Relaxed surfaces of Sr3Se2As2MgZn (R3m)

Miller indices refer to the conventional cell with roughly a = 4.3 Å, c = 43.7 Å. A slab's termination, or an adsorbate's site, needn't be the most stable one. Unless it was free, the lattice is the bulk crystal's, which may come from another functional.

A (10-17) slab (8 As, 4 Mg, 8 Se, 12 Sr and 4 Zn atoms), relaxed in r2SCAN+rVV10 with the first 16 atoms held:
36
Lattice="4.341 0 0 -2.1705 17.0129 0 0 0 27.0766" pbc="T T F"
As 0 10.277 11.583
Sr 2.171 12.598 11.649
Se 0 14.801 11.786
Sr 0 0.004 11.915
Se 2.171 2.209 12.05
Sr 0 4.424 12.18
As 2.171 6.704 12.27
Zn 0 8.031 12.934
Mg 0 10.885 14.142
As 2.171 12.216 14.804
Sr 0 14.536 14.87
Se 2.171 16.739 15.007
Sr 2.171 1.943 15.136
Se 0 4.148 15.271
Sr 2.171 6.362 15.401
As 0 8.643 15.491
Mg 0 7.05 8.057
As 2.171 8.371 8.287
Sr 0 10.684 8.463
Se 2.171 12.855 8.509
Sr 0 15.053 8.733
Se 0 0.242 8.779
Sr 2.171 2.443 8.994
As 0 4.742 9.081
Zn 2.171 5.99 9.811
Mg 2.171 8.927 10.891
Zn 2.171 9.978 16.137
Mg 2.171 12.944 17.317
As 0 14.194 18.092
Sr 2.171 16.524 18.114
Se 2.171 1.699 18.274
Sr 0 3.91 18.323
Se 2.171 6.101 18.542
Sr 0 8.275 18.556
As 2.171 10.549 18.646
Zn 0 11.821 18.73

A (11-20) slab (10 As, 5 Mg, 10 Se, 15 Sr and 5 Zn atoms), relaxed in r2SCAN+rVV10:
45
Lattice="7.5188 0 0 2.5063 14.5771 0 0 0 24.082" pbc="T T F"
Se 2.481 1.834 7.644
As 2.601 8.849 7.622
Se 7.556 12.726 7.611
Sr 7.512 0.025 7.76
Sr 4.879 3.743 7.805
As 7.467 5.577 7.769
Sr 5.077 10.908 7.762
Mg 7.669 8.109 7.885
Zn 2.243 6.477 8.239
Sr 6.274 14.568 9.729
Se 6.249 1.835 9.791
Sr 1.268 3.613 9.819
Sr 8.775 10.943 9.765
Se 3.762 12.75 9.783
Zn 6.332 6.301 9.89
Mg 3.778 8.216 9.881
As 6.262 9.037 9.864
As 3.785 5.553 9.972
Sr 7.513 0.002 12.041
Se 2.508 1.763 12.041
Sr 5.005 3.597 12.041
As 7.508 5.569 12.041
Zn 2.457 6.378 12.041
Mg 7.545 8.197 12.041
As 2.521 9.007 12.041
Sr 5.035 10.983 12.041
Se 7.543 12.766 12.041
As 3.785 5.553 14.11
Zn 6.332 6.301 14.192
Mg 3.778 8.216 14.201
As 6.262 9.037 14.218
Se 6.249 1.835 14.291
Sr 1.268 3.613 14.263
Sr 8.775 10.943 14.317
Se 3.762 12.75 14.299
Sr 6.274 14.568 14.353
Zn 2.243 6.477 15.843
Mg 7.669 8.109 16.197
Sr 7.512 0.025 16.322
Sr 4.879 3.743 16.277
As 7.467 5.577 16.313
Sr 5.077 10.908 16.32
Se 2.481 1.834 16.438
As 2.601 8.849 16.46
Se 7.556 12.726 16.471

A (1 0 -1 10) slab (8 As, 4 Mg, 8 Se, 12 Sr and 4 Zn atoms), relaxed in r2SCAN+rVV10 with the first 18 atoms held:
36
Lattice="4.341 0 0 0 19.2231 0 0 0 25.5268" pbc="T T F"
As 2.171 6.669 10.551
Sr 0 4.405 10.844
Zn 0 8.088 10.983
Se 2.171 2.2 11.087
Sr 0 0.004 11.323
Se 2.171 17.02 11.567
Mg 0 11.104 11.696
Sr 0 14.825 11.802
As 2.171 12.527 12.125
As 0 9.12 13.402
Sr 2.171 6.856 13.695
Zn 2.171 10.539 13.834
Se 0 4.651 13.938
Sr 2.171 2.455 14.174
Se 0 0.248 14.418
Mg 2.171 13.554 14.547
Sr 2.171 17.276 14.652
As 0 14.977 14.976
As 0 4.277 7.716
Sr 2.171 1.937 8.005
Se 0 18.922 8.191
Zn 2.171 5.231 8.373
Sr 2.171 16.777 8.509
Se 0 14.536 8.677
Sr 2.171 12.423 8.973
Mg 2.171 8.746 9.061
As 0 10.091 9.205
Zn 0 12.744 16.109
As 2.171 11.496 16.249
Sr 0 9.211 16.508
Se 2.171 7.135 16.827
Sr 0 4.901 16.995
Se 2.171 2.791 17.293
Mg 0 16.283 17.402
Sr 0 0.552 17.522
As 2.171 17.538 17.776

A (0001) slab (2 As, 1 Mg, 2 Se, 3 Sr and 1 Zn atoms), relaxed in r2SCAN+rVV10 with the first 3 atoms held:
9
Lattice="4.341 0 0 -2.1705 3.7594 0 0 0 28.1551" pbc="T T F"
Se 0 0 12.27
Sr 0 2.506 14.103
Se 2.171 1.253 15.922
Mg 0 0 7.798
As 0 2.506 8.422
Sr 2.171 1.253 10.444
Sr 0 0 17.747
As 0 2.506 19.786
Zn 2.171 1.253 20.134
